Relaxed point defects in Tm2TiO5 (Cmcm)

Each is one defect in a periodic cell, named by the atoms that it adds and removes. Nearby atoms may have rearranged, and its site needn't be the most stable one. Unless it was free, the lattice is the bulk crystal's, which may come from another functional.

O in place of one Tm atom (O51Ti10Tm19, charge +1), loosely relaxed in r2SCAN:
80
Lattice="0 0 -10.315 0 10.7997 0 10.0106 5.3998 0" pbc="T T T"
O 9.414 6.442 -9.811
O 8.317 7.24 -9.729
Tm 5.945 6.872 -9.607
Tm 1.965 6.992 -9.624
Tm 8.024 12.31 -9.594
Tm 3.978 12.372 -9.574
O 6.043 13.005 -9.363
O 9.999 13.314 -9.369
O 2.042 2.404 -9.27
O 9.157 5.217 -9.332
O 3.98 7.661 -9.295
O 5.86 4.818 -9.061
O 8.12 10.154 -9.08
O 3.88 10.275 -9.055
O 1.694 4.964 -9.031
O 6.422 8.123 -7.882
Ti 1.758 3.546 -7.782
O 4.098 2.936 -7.705
Ti 5.872 3.516 -7.715
O 1.928 8.393 -7.696
Ti 3.711 8.99 -7.728
O 8.048 13.658 -7.667
Ti 8.073 9.017 -7.597
O 9.943 8.516 -7.547
Ti 9.87 14.127 -7.537
O 9.948 15.618 -6.508
O 2.086 4.884 -6.402
O 6.042 4.859 -6.416
O 3.881 10.291 -6.413
O 7.832 10.296 -6.351
O 4.059 7.699 -6.206
O 1.991 2.275 -6.109
O 0.012 7.579 -6.066
O 5.997 13.059 -6.034
Tm 0.021 1.519 -5.88
Tm 6.068 6.947 -5.911
O 8.064 7.672 -5.944
Tm 3.987 12.368 -5.855
Tm 2.093 6.905 -5.838
Tm 7.941 12.335 -5.773
Tm 2.056 3.889 -4.481
Tm 4.024 9.293 -4.452
Tm 6.014 3.892 -4.439
Tm 8 9.235 -4.371
Tm 0.034 9.264 -4.395
O 5.987 8.559 -4.254
O 0.044 3.134 -4.221
O 4.027 3.159 -4.206
O 2.03 8.537 -4.246
O 8.028 13.958 -4.208
O 0.112 0.508 -3.862
O 2.076 5.954 -3.87
O 6.019 5.97 -3.92
O 4.067 11.348 -3.884
O 8.065 11.336 -3.845
Ti 0.208 2.017 -2.618
O 2.066 2.401 -2.586
Ti 2.135 7.279 -2.554
Ti 6.089 7.257 -2.586
O 0.003 7.922 -2.561
O 4.006 7.89 -2.555
O 7.913 7.884 -2.598
Ti 4.089 12.66 -2.561
Ti 8.016 12.68 -2.555
O 6.033 13.243 -2.571
O 9.877 5.973 -1.396
O 0.029 3.335 -1.27
O 6.041 5.908 -1.287
O 2.115 5.973 -1.231
O 4.09 11.347 -1.244
O 8.018 11.336 -1.242
O 3.999 3.145 -0.918
O 2.012 8.604 -0.919
O 8.016 13.908 -0.916
O 6.046 8.511 -0.822
Tm 8.066 9.266 -0.771
Tm 9.993 14.691 -0.822
Tm 6.006 3.837 -0.694
Tm 4.048 9.283 -0.694
Tm 1.974 3.855 -0.614

O in place of one Tm atom (O51Ti10Tm19, charge -1), loosely relaxed in r2SCAN:
80
Lattice="0 0 -10.315 0 10.7997 0 10.0106 5.3998 0" pbc="T T T"
Tm 6.011 6.858 -9.588
Tm 1.974 7.034 -9.625
Tm 8.035 12.284 -9.623
Tm 3.966 12.38 -9.587
O 4.017 7.625 -9.381
O 6.053 12.984 -9.448
O 9.991 13.271 -9.378
O 2.043 2.473 -9.272
O 5.902 4.8 -9.069
O 1.61 5.005 -9.102
O 9.283 5.007 -9.074
O 8.196 7.209 -9.123
O 7.996 10.126 -9.106
O 3.965 10.265 -9.06
O 9.43 6.399 -8.791
Ti 1.665 3.633 -7.815
O 6.045 8.306 -7.797
O 4.217 2.866 -7.727
Ti 5.961 3.49 -7.728
O 2.02 8.39 -7.738
Ti 3.953 8.949 -7.747
O 8.005 13.623 -7.696
Ti 7.938 8.97 -7.642
Ti 9.855 14.25 -7.647
O 9.889 8.724 -7.53
O 2.131 4.928 -6.454
O 0.014 10.231 -6.495
O 6.07 4.839 -6.419
O 4.011 10.268 -6.433
O 7.77 10.277 -6.384
O 1.999 2.303 -6.215
O 4.027 7.677 -6.103
O 7.983 7.66 -6.064
O 10.004 13.05 -6.124
Tm 10.009 6.954 -6.037
O 6.029 13.04 -5.994
Tm 6.005 6.913 -5.871
Tm 2.035 6.962 -5.881
Tm 3.996 12.367 -5.889
Tm 7.987 12.32 -5.797
Tm 2.01 3.899 -4.524
Tm 6.016 3.848 -4.427
Tm 8.04 9.225 -4.409
Tm 0.03 9.317 -4.425
Tm 4.034 9.28 -4.446
O 0.034 3.164 -4.349
O 2.021 8.58 -4.254
O 4.008 3.157 -4.245
O 6.009 8.531 -4.215
O 8.043 13.944 -4.207
O 0.038 0.594 -4.089
O 5.995 5.933 -3.898
O 2.002 5.982 -3.899
O 4.043 11.347 -3.906
O 8.102 11.322 -3.86
Ti 0.165 1.864 -2.634
O 2.081 2.384 -2.646
Ti 6.1 7.243 -2.575
Ti 2.07 7.295 -2.566
O 7.946 7.805 -2.615
O 0.018 7.927 -2.554
O 3.994 7.896 -2.559
Ti 4.005 12.659 -2.583
Ti 8.059 12.675 -2.56
O 6.045 13.241 -2.583
O 0.111 0.546 -1.458
O 0.04 3.382 -1.393
O 6.057 5.901 -1.259
O 2.122 5.994 -1.257
O 4.046 11.342 -1.262
O 8.045 11.297 -1.258
O 3.978 3.149 -0.939
O 6.087 8.486 -0.85
O 2.004 8.634 -0.903
O 8.027 13.909 -0.932
Tm 8.13 9.21 -0.756
Tm 6.004 3.812 -0.722
Tm 1.935 3.866 -0.666
Tm 4.066 9.262 -0.712
Tm 9.987 14.795 -0.743

O in place of one Tm atom (O51Ti10Tm19, charge -3), loosely relaxed in r2SCAN:
80
Lattice="0 0 -10.315 0 10.7997 0 10.0106 5.3998 0" pbc="T T T"
O 8.233 7.332 -9.917
Tm 1.999 6.95 -9.614
Tm 6.089 6.96 -9.56
Tm 3.942 12.339 -9.589
Tm 7.985 12.276 -9.592
O 4.007 7.635 -9.452
O 9.977 12.948 -9.371
O 5.982 13.016 -9.403
O 2.01 2.358 -9.29
O 5.947 4.848 -9.054
O 2.001 4.906 -9.055
O 8.052 10.122 -9.126
O 3.963 10.256 -9.057
O 0.117 10.155 -9.013
O 8.04 7.192 -8.449
Ti 2.065 3.54 -7.783
Ti 0.034 8.923 -7.778
O 4.082 2.935 -7.719
Ti 6.025 3.529 -7.731
O 2 8.272 -7.729
O 5.791 8.335 -7.73
Ti 4.002 8.914 -7.739
Ti 8.316 9.02 -7.651
O 7.964 13.704 -7.74
O 0.094 3.376 -7.522
O 2.248 4.881 -6.396
O 6.057 4.874 -6.424
O 3.952 10.261 -6.41
O 7.954 10.331 -6.38
O 9.977 15.593 -6.41
Tm 0.002 1.511 -6.062
O 2.027 2.231 -6.147
O 8.008 7.735 -6.057
O 3.974 7.656 -6.008
O 10.003 13.017 -6.009
O 6.009 13.071 -6.045
Tm 6.004 6.987 -5.905
Tm 4.015 12.333 -5.867
Tm 1.992 6.926 -5.849
Tm 8.012 12.382 -5.814
Tm 2.008 3.861 -4.489
O 0.025 3.16 -4.358
Tm 5.997 3.879 -4.439
Tm 0.001 9.308 -4.423
Tm 3.987 9.253 -4.439
Tm 8.031 9.25 -4.419
O 4.014 3.145 -4.239
O 1.98 8.559 -4.175
O 5.989 8.573 -4.245
O 8.004 13.989 -4.17
O 0.025 0.616 -4.121
O 1.964 5.934 -3.871
O 5.955 5.957 -3.925
O 4.086 11.335 -3.894
O 8.03 11.353 -3.859
Ti 0.182 1.837 -2.649
O 2.092 2.358 -2.639
Ti 6.057 7.258 -2.575
O 7.906 7.792 -2.638
O 3.965 7.854 -2.57
Ti 4.061 12.659 -2.573
O 5.983 13.287 -2.562
Ti 2.04 7.253 -2.548
Ti 8.095 12.674 -2.539
O 9.975 13.22 -2.536
O 0.144 0.453 -1.555
O 0.034 3.41 -1.476
O 2.065 5.915 -1.255
O 5.983 5.929 -1.267
O 4.045 11.334 -1.256
O 7.975 11.331 -1.248
O 3.971 3.147 -0.926
O 1.967 8.554 -0.933
O 6.015 8.562 -0.94
O 8.006 13.948 -0.887
Tm 8.091 9.184 -0.812
Tm 1.929 3.787 -0.653
Tm 5.984 3.849 -0.698
Tm 4.002 9.237 -0.702
Tm 10 14.771 -0.64

O in place of one Tm atom (O51Ti10Tm19, charge -5), loosely relaxed in r2SCAN:
80
Lattice="0 0 -10.315 0 10.7997 0 10.0106 5.3998 0" pbc="T T T"
Tm 1.96 6.92 -9.604
Tm 4.046 12.393 -9.56
Tm 8.083 12.363 -9.581
Tm 6.002 7.027 -9.544
O 3.939 7.663 -9.424
O 2.091 2.316 -9.253
O 0.017 7.691 -9.329
O 6.077 13.079 -9.339
O 7.933 7.842 -9.18
O 8.448 10.338 -9.102
O 1.995 4.862 -9.033
O 6.086 4.906 -9.02
O 3.983 10.293 -9.022
O 0.142 10.271 -8.94
Ti 8.38 9.014 -7.774
O 4.143 2.974 -7.683
Ti 2.077 3.528 -7.742
Ti 6.098 3.562 -7.702
O 2.016 8.301 -7.694
O 5.72 8.297 -7.7
Ti 3.961 8.942 -7.701
Ti 0.118 9.032 -7.684
O 8.043 13.805 -7.688
O 0.141 3.233 -7.534
O 2.229 4.885 -6.375
O 6.106 4.919 -6.394
O 3.965 10.298 -6.382
O 7.953 10.353 -6.44
O 7.986 7.734 -6.238
O 0.258 10.258 -6.249
O 2.066 2.217 -6.066
O 0.022 7.658 -6.002
O 3.939 7.684 -5.969
O 6.086 13.109 -6.044
Tm 5.983 7.031 -5.871
Tm 9.986 6.993 -5.901
Tm 1.977 6.932 -5.775
Tm 4.077 12.383 -5.833
Tm 8.076 12.382 -5.805
Tm 8.026 9.259 -4.471
O 0.021 3.236 -4.444
Tm 2.026 3.837 -4.417
Tm 6.088 3.943 -4.422
Tm 3.951 9.3 -4.398
O 4.126 3.199 -4.29
O 5.962 8.62 -4.327
Tm 0.002 9.469 -4.199
O 9.13 6.066 -4.114
O 1.962 8.531 -4.101
O 8.062 13.961 -4.128
O 5.889 6.008 -3.873
O 7.968 11.335 -3.862
O 4.075 11.388 -3.865
O 1.962 5.922 -3.831
O 2.341 2.613 -2.574
O 7.742 7.968 -2.585
Ti 1.791 7.243 -2.493
Ti 5.894 7.336 -2.542
O 4.055 8 -2.538
Ti 7.976 12.629 -2.505
Ti 4.057 12.751 -2.541
O 9.962 13.11 -2.514
O 6.057 13.349 -2.529
Ti 9.45 6.672 -2.314
O 0.707 10.667 -2.31
O 1.837 5.846 -1.222
O 5.697 6.03 -1.22
O 9.991 8.247 -1.232
O 7.938 11.267 -1.234
O 4.064 11.393 -1.214
O 8.5 5.747 -1.135
O 1.953 8.493 -0.905
O 8.051 13.856 -0.88
O 4.082 3.226 -0.797
O 6.003 8.634 -0.784
Tm 1.904 3.666 -0.66
Tm 6.094 3.973 -0.685
Tm 3.96 9.293 -0.684
Tm 8.112 9.132 -0.641
Tm 9.95 14.902 -0.622

O in place of one Tm atom (O51Ti10Tm19, charge -2, atomic moments summing to 0.8 μB), loosely relaxed in r2SCAN:
80
Lattice="0 0 -10.315 0 10.7997 0 10.0106 5.3998 0" pbc="T T T"
Tm 1.965 7.003 -9.625
Tm 6.016 6.957 -9.6
Tm 3.962 12.383 -9.593
Tm 8.012 12.389 -9.63
O 3.981 7.668 -9.409
O 6.009 13.059 -9.437
O 9.994 13.224 -9.412
O 2.04 2.439 -9.291
O 7.933 7.802 -9.299
O 6.01 4.867 -9.051
O 1.723 4.971 -9.073
O 3.98 10.276 -9.052
O 8.119 10.347 -9.048
O 10.005 15.704 -8.967
O 10.001 6.192 -8.614
Ti 1.761 3.591 -7.803
Ti 8.066 8.967 -7.787
O 4.162 2.931 -7.731
Ti 5.95 3.521 -7.731
O 1.941 8.268 -7.699
O 5.877 8.365 -7.726
Ti 4.055 8.937 -7.733
O 8.033 13.649 -7.699
Ti 9.994 14.118 -7.583
O 9.948 8.724 -7.541
O 2.18 4.875 -6.425
O 6.025 4.854 -6.414
O 3.955 10.265 -6.417
O 7.751 10.255 -6.389
O 9.971 15.511 -6.418
O 1.985 2.244 -6.208
O 7.977 7.623 -6.166
Tm 9.99 6.875 -6.089
O 3.993 7.666 -6.059
O 9.997 12.931 -6.047
O 6 13.052 -6.036
Tm 5.99 6.93 -5.869
Tm 3.985 12.356 -5.893
Tm 2.035 6.901 -5.847
Tm 7.95 12.285 -5.839
Tm 1.977 3.845 -4.506
Tm 8.021 9.229 -4.479
Tm 5.996 3.85 -4.438
O 10.008 8.532 -4.376
Tm 3.994 9.265 -4.441
Tm 9.999 14.68 -4.392
O 3.989 3.141 -4.257
O 1.986 8.548 -4.225
O 5.991 8.534 -4.227
O 8.001 13.937 -4.215
O 0.02 0.578 -4.097
O 1.994 5.922 -3.876
O 5.992 5.931 -3.898
O 4.032 11.342 -3.904
O 8.061 11.315 -3.868
Ti 0.09 1.862 -2.646
O 2.046 2.387 -2.641
Ti 2.081 7.258 -2.566
Ti 6.118 7.269 -2.585
O 7.95 7.777 -2.631
O 3.951 7.874 -2.573
Ti 3.995 12.674 -2.587
Ti 8.045 12.659 -2.564
O 5.984 13.27 -2.574
O 9.979 13.276 -2.54
O 0.034 0.529 -1.477
O 10.004 8.806 -1.417
O 6.025 5.953 -1.251
O 3.995 11.359 -1.257
O 2.099 5.961 -1.247
O 7.969 11.352 -1.25
O 6.027 8.566 -0.957
O 3.954 3.171 -0.943
O 1.984 8.604 -0.94
O 7.999 14.002 -0.948
Tm 9.997 14.767 -0.768
Tm 1.899 3.838 -0.672
Tm 5.97 3.871 -0.723
Tm 8.094 9.213 -0.662
Tm 4.017 9.281 -0.719

O in place of one Tm atom (O51Ti10Tm19, charge -4, atomic moments summing to 0.8 μB), loosely relaxed in r2SCAN:
80
Lattice="0 0 -10.315 0 10.7997 0 10.0106 5.3998 0" pbc="T T T"
Tm 1.964 6.939 -9.616
Tm 8.074 12.395 -9.588
Tm 6.01 7.018 -9.544
Tm 4.036 12.374 -9.543
O 0.015 7.733 -9.382
O 3.947 7.661 -9.449
O 2.086 2.336 -9.259
O 6.062 13.08 -9.336
O 7.924 7.886 -9.174
O 8.468 10.375 -9.069
O 2.027 4.893 -9.004
O 6.074 4.907 -9.011
O 0.198 10.264 -8.985
O 3.993 10.275 -9.018
Ti 8.4 9.022 -7.758
O 4.118 2.968 -7.676
Ti 2.112 3.533 -7.735
Ti 6.096 3.561 -7.699
O 2.01 8.289 -7.7
O 5.72 8.276 -7.695
Ti 3.965 8.93 -7.7
Ti 0.123 9.029 -7.737
O 8.039 13.804 -7.7
O 0.15 3.224 -7.503
O 6.099 4.91 -6.39
O 3.958 10.275 -6.378
O 7.952 10.329 -6.416
O 2.224 4.854 -6.344
O 0.202 10.252 -6.287
O 8.006 7.706 -6.195
O 6.07 13.099 -6.053
O 2.063 2.202 -6.049
O 0.017 7.643 -5.988
O 3.94 7.663 -5.962
Tm 0.006 1.577 -5.914
Tm 5.983 7.016 -5.871
Tm 1.983 6.896 -5.788
Tm 4.07 12.357 -5.824
Tm 8.055 12.366 -5.824
Tm 8.025 9.262 -4.469
O 0.001 3.135 -4.36
Tm 2.005 3.809 -4.391
Tm 6.06 3.928 -4.428
Tm 3.959 9.282 -4.398
O 4.099 3.177 -4.266
O 5.977 8.604 -4.301
Tm 0.001 9.328 -4.316
O 8.029 13.939 -4.159
O 1.977 8.491 -4.117
O 9.199 5.976 -4.003
O 5.918 5.994 -3.871
O 7.972 11.333 -3.856
O 4.068 11.369 -3.855
O 1.901 5.897 -3.829
O 7.79 7.946 -2.582
O 0.674 10.709 -2.57
O 2.304 2.582 -2.543
Ti 1.768 7.235 -2.514
Ti 5.883 7.316 -2.542
O 4.069 7.962 -2.536
Ti 7.932 12.642 -2.522
Ti 4.029 12.728 -2.532
O 9.949 13.109 -2.531
O 6.047 13.34 -2.524
Ti 9.432 6.888 -2.261
O 1.868 5.878 -1.215
O 5.778 6.005 -1.224
O 9.989 8.409 -1.221
O 7.881 11.315 -1.218
O 4.032 11.384 -1.202
O 8.694 5.913 -1.018
O 1.946 8.557 -0.953
O 8.046 13.931 -0.899
O 4.06 3.208 -0.795
O 6.019 8.62 -0.811
Tm 6.049 3.945 -0.661
Tm 3.975 9.289 -0.688
Tm 9.958 14.92 -0.685
Tm 1.924 3.721 -0.637
Tm 8.092 9.211 -0.608

O in place of one Ti atom (O51Ti9Tm20, charge -2), loosely relaxed in r2SCAN:
80
Lattice="0 0 -10.315 0 10.7997 0 10.0106 5.3998 0" pbc="T T T"
O -0.001 7.543 -9.657
Tm 6.044 6.895 -9.62
Tm 2.001 6.967 -9.578
Tm 10.009 7.019 -9.603
Tm 3.967 12.294 -9.619
Tm 8.008 12.367 -9.58
O 4.088 7.633 -9.505
O 5.922 13.034 -9.507
O 1.994 2.286 -9.401
O 8.016 7.687 -9.4
O 5.992 4.829 -9.061
O 2.035 4.864 -9.054
O 4.018 10.228 -9.061
O 7.973 10.265 -9.054
O 10.008 15.772 -8.929
O 3.96 2.879 -7.738
O 0.001 2.979 -7.738
Ti 2.038 3.544 -7.738
Ti 5.981 3.461 -7.738
O 2.338 8.127 -7.739
O 6.05 8.28 -7.738
Ti 4.024 8.86 -7.738
Ti 7.965 8.946 -7.738
O 0.002 9.544 -7.737
O 7.669 13.524 -7.737
O 10.009 15.772 -6.546
O 5.992 4.829 -6.415
O 2.036 4.864 -6.423
O 4.017 10.228 -6.415
O 7.972 10.265 -6.422
O 1.994 2.286 -6.075
O 8.016 7.687 -6.076
O 4.088 7.634 -5.972
O 5.922 13.034 -5.969
Tm -0.001 1.62 -5.872
Tm 6.044 6.895 -5.856
Tm 2.001 6.968 -5.898
Tm 3.967 12.294 -5.857
Tm 8.007 12.367 -5.897
O 10.009 12.944 -5.82
Tm 0 9.199 -4.49
Tm 5.975 3.837 -4.443
Tm 1.998 3.889 -4.437
Tm 4.036 9.237 -4.442
Tm 8.011 9.289 -4.437
O 3.965 3.149 -4.184
O -0.001 3.178 -4.233
O 6.046 8.548 -4.185
O 2.029 8.578 -4.192
O 7.982 13.977 -4.191
O 0.001 0.544 -3.942
O 6.036 5.931 -3.889
O 2.051 5.954 -3.888
O 3.982 11.33 -3.889
O 7.967 11.354 -3.887
Ti 0.008 1.826 -2.58
O 1.951 2.438 -2.581
Ti 2.026 7.28 -2.58
Ti 6.025 7.263 -2.58
O 4.044 7.82 -2.58
O 8.053 7.839 -2.581
Ti 4.01 12.663 -2.58
Ti 8.009 12.681 -2.58
O 5.964 13.221 -2.581
O 10.008 13.258 -2.58
O 6.036 5.93 -1.272
O 2.05 5.954 -1.273
O 3.981 11.33 -1.272
O 7.967 11.354 -1.275
O 0.001 0.545 -1.219
O 3.964 3.149 -0.978
O 6.046 8.548 -0.976
O 2.029 8.577 -0.97
O 7.982 13.978 -0.97
O 10.009 8.577 -0.927
Tm 5.975 3.837 -0.718
Tm 1.998 3.889 -0.724
Tm 0 9.2 -0.671
Tm 4.036 9.237 -0.718
Tm 8.011 9.289 -0.724

O in place of one Ti atom (O51Ti9Tm20, charge -4), loosely relaxed in r2SCAN:
80
Lattice="0 0 -10.315 0 10.7997 0 10.0106 5.3998 0" pbc="T T T"
O 1.42 10.554 -9.982
O 0.002 7.679 -9.658
Tm 6.067 6.902 -9.597
Tm 1.975 6.988 -9.598
Tm 3.886 12.214 -9.603
Tm 8.033 12.406 -9.608
Tm 0.14 1.316 -9.496
O 4.068 7.597 -9.524
O 5.888 13 -9.487
O 1.977 2.38 -9.314
O 8.073 7.667 -9.326
O 6.011 4.814 -9.055
O 2.049 4.917 -9.014
O 4.269 10.188 -9.028
O 8.102 10.289 -9.04
O 3.969 2.849 -7.718
O 0.027 3.146 -7.66
Ti 5.969 3.436 -7.744
Ti 2.029 3.566 -7.712
O 2.353 8.105 -7.735
O 6.008 8.2 -7.728
Ti 4.077 8.831 -7.728
Ti 8.141 8.927 -7.742
O 7.688 13.539 -7.744
O 9.635 5.687 -7.609
O 9.958 15.659 -6.453
O 2.102 4.841 -6.369
O 5.965 4.817 -6.416
O 3.999 10.21 -6.403
O 7.943 10.264 -6.422
O 1.978 2.249 -6.059
O 8.03 7.705 -6.055
O 5.915 13.024 -5.975
Tm 2.026 6.937 -5.904
Tm 6.063 6.896 -5.861
O 4.095 7.613 -5.95
Tm 7.992 12.344 -5.906
Tm 9.996 6.935 -5.841
O 0 7.426 -5.797
Tm 3.959 12.274 -5.848
Tm 9.998 14.58 -4.56
Tm 1.973 3.832 -4.407
Tm 5.966 3.84 -4.447
Tm 4.024 9.212 -4.43
Tm 8.002 9.3 -4.447
O 3.966 3.121 -4.171
O 2.013 8.534 -4.207
O 6.043 8.546 -4.217
O 9.984 8.565 -4.178
O 7.975 13.973 -4.21
O 2.107 5.891 -3.907
O 6.049 5.919 -3.884
O 10.009 5.892 -3.851
O 3.9 11.304 -3.885
O 7.872 11.359 -3.892
Ti 1.826 7.203 -2.609
Ti 5.931 7.259 -2.563
O 0 7.82 -2.646
O 4.125 7.828 -2.593
O 7.982 7.89 -2.581
Ti 3.858 12.642 -2.562
Ti 7.863 12.682 -2.563
O 5.997 13.24 -2.574
O 2.009 2.367 -2.535
Ti 9.761 7.165 -2.489
O 1.806 5.863 -1.29
O 5.943 5.914 -1.256
O 4.067 11.315 -1.27
O 7.961 11.322 -1.271
O 9.392 5.929 -1.208
O 2.087 8.391 -1.114
O 7.988 13.964 -0.973
O 0.01 3.053 -0.921
O 3.944 3.133 -0.946
O 6.051 8.547 -0.911
Tm 0.139 9.261 -0.768
Tm 1.96 3.848 -0.667
Tm 5.964 3.819 -0.701
Tm 3.999 9.235 -0.682
Tm 8.044 9.249 -0.651

O in place of one Ti atom (O51Ti9Tm20, charge -6), loosely relaxed in r2SCAN:
80
Lattice="0 0 -10.315 0 10.7997 0 10.0106 5.3998 0" pbc="T T T"
Tm 6.081 6.86 -9.659
O 0.035 7.454 -9.704
Tm 3.987 12.269 -9.664
Tm 2.032 6.938 -9.623
Tm 10.004 6.92 -9.622
Tm 8.038 12.367 -9.577
O 5.951 13.009 -9.572
O 4.123 7.601 -9.529
O 2.015 2.246 -9.422
O 8.027 7.712 -9.431
O 9.588 15.789 -9.237
O 2.069 4.846 -9.076
O 5.976 4.797 -9.112
O 4.056 10.203 -9.078
O 8.006 10.28 -9.082
O 4.01 2.746 -7.786
O 0.061 3.001 -7.782
Ti 5.909 3.426 -7.771
O 2.361 8.106 -7.776
O 6.074 8.223 -7.781
Ti 7.92 8.93 -7.773
Ti 1.927 3.505 -7.746
Ti 4.066 8.798 -7.729
O 7.642 13.502 -7.728
O 5.577 4.767 -6.52
O 1.979 4.898 -6.474
O 7.878 10.277 -6.466
O 4.142 10.2 -6.447
O 0.756 10.461 -6.357
O 8.073 7.794 -6.21
O 2.015 2.341 -6.097
O 4.149 7.603 -6.024
O 5.949 13.006 -5.955
Tm 10.008 6.861 -5.882
Tm 1.995 6.997 -5.906
Tm 3.975 12.283 -5.88
Tm 8.009 12.31 -5.883
O 9.996 12.898 -5.899
Tm 6.252 6.708 -5.836
O 7.945 5.277 -5.307
Tm 9.884 14.826 -4.842
Tm 2.057 3.897 -4.491
Tm 6.183 3.907 -4.542
Tm 4.048 9.194 -4.493
Tm 8.061 9.223 -4.49
O 4.036 3.144 -4.252
O 0.054 3.213 -4.265
O 6.085 8.48 -4.239
O 2 8.572 -4.181
O 8.038 13.739 -4.118
O 0.238 0.6 -3.851
O 2.081 5.96 -3.918
O 8.062 11.219 -3.867
O 4.05 11.304 -3.922
O 5.664 5.92 -3.847
Ti 4.11 12.708 -2.652
Ti 0.118 1.893 -2.608
O 2.036 2.555 -2.612
Ti 1.953 7.301 -2.62
Ti 5.961 7.261 -2.626
O 8.076 7.842 -2.618
O 4.084 7.899 -2.591
Ti 8.196 12.605 -2.592
O 5.94 13.255 -2.615
O 0.056 7.596 -2.528
O 0.218 0.607 -1.291
O 2.167 5.942 -1.3
O 6.148 5.914 -1.298
O 4.015 11.324 -1.319
O 7.882 11.323 -1.245
O 4.007 3.145 -0.976
O 0.029 3.247 -0.951
O 6.052 8.531 -0.975
O 2.036 8.586 -0.975
O 8.031 13.95 -1.048
Tm 6.024 3.815 -0.771
Tm 8.032 9.273 -0.76
Tm 2.034 3.882 -0.732
Tm 4.048 9.246 -0.739
Tm 9.999 14.691 -0.583

O in place of one Ti atom (O51Ti9Tm20, charge -1, atomic moments summing to 0.8 μB), loosely relaxed in r2SCAN:
80
Lattice="0 0 -10.315 0 10.7997 0 10.0106 5.3998 0" pbc="T T T"
O -0.001 7.574 -9.66
Tm 6.031 6.906 -9.612
Tm 1.992 6.966 -9.586
Tm 10.008 7.057 -9.625
Tm 3.976 12.304 -9.612
Tm 8.015 12.37 -9.583
O 4.066 7.643 -9.467
O 5.939 13.044 -9.469
O 1.997 2.275 -9.406
O 8.01 7.676 -9.403
O 6.011 4.842 -9.059
O 2.023 4.865 -9.056
O 3.99 10.24 -9.059
O 7.98 10.267 -9.055
O 10.009 15.717 -8.86
O 3.953 2.9 -7.738
O 0.001 2.953 -7.738
Ti 6.008 3.477 -7.738
Ti 2.053 3.553 -7.738
O 2.275 8.181 -7.738
O 6.054 8.304 -7.738
Ti 3.995 8.876 -7.738
Ti 7.948 8.954 -7.738
O 0.003 9.567 -7.738
O 7.729 13.582 -7.738
O 10.008 15.718 -6.617
O 6.011 4.842 -6.418
O 2.023 4.865 -6.42
O 3.987 10.24 -6.417
O 7.979 10.267 -6.42
O 1.996 2.275 -6.07
O 8.01 7.676 -6.073
O 4.066 7.643 -6.009
O 5.939 13.044 -6.007
Tm 6.03 6.906 -5.864
Tm 1.992 6.966 -5.891
Tm 10.008 7.057 -5.851
Tm 3.976 12.304 -5.863
Tm 8.014 12.37 -5.893
O 10.01 12.974 -5.817
Tm 5.968 3.847 -4.452
Tm 4.04 9.246 -4.452
Tm 2.002 3.889 -4.437
Tm 8.005 9.292 -4.438
Tm 10.009 14.548 -4.398
O 3.965 3.143 -4.186
O 6.042 8.544 -4.191
O 2.045 8.569 -4.185
O 10.007 8.563 -4.245
O 7.963 13.972 -4.191
O 0.003 0.521 -3.955
O 2.076 5.947 -3.891
O 6.035 5.932 -3.893
O 3.997 11.331 -3.893
O 7.949 11.349 -3.891
Ti 0.019 1.809 -2.58
O 1.938 2.424 -2.581
Ti 2.11 7.261 -2.581
Ti 6.051 7.251 -2.581
O 4.045 7.808 -2.581
O 8.056 7.827 -2.58
Ti 4.019 12.652 -2.58
Ti 7.957 12.665 -2.581
O 5.965 13.212 -2.581
O 9.994 13.261 -2.581
O 2.075 5.946 -1.27
O 6.035 5.932 -1.268
O 3.996 11.331 -1.268
O 7.95 11.349 -1.27
O 0.004 0.521 -1.206
O 3.965 3.143 -0.975
O 6.042 8.544 -0.971
O 2.045 8.569 -0.977
O 7.963 13.972 -0.97
O 10.007 8.562 -0.916
Tm -0.001 9.148 -0.763
Tm 5.968 3.847 -0.709
Tm 2.002 3.888 -0.724
Tm 4.041 9.246 -0.709
Tm 8.005 9.292 -0.722
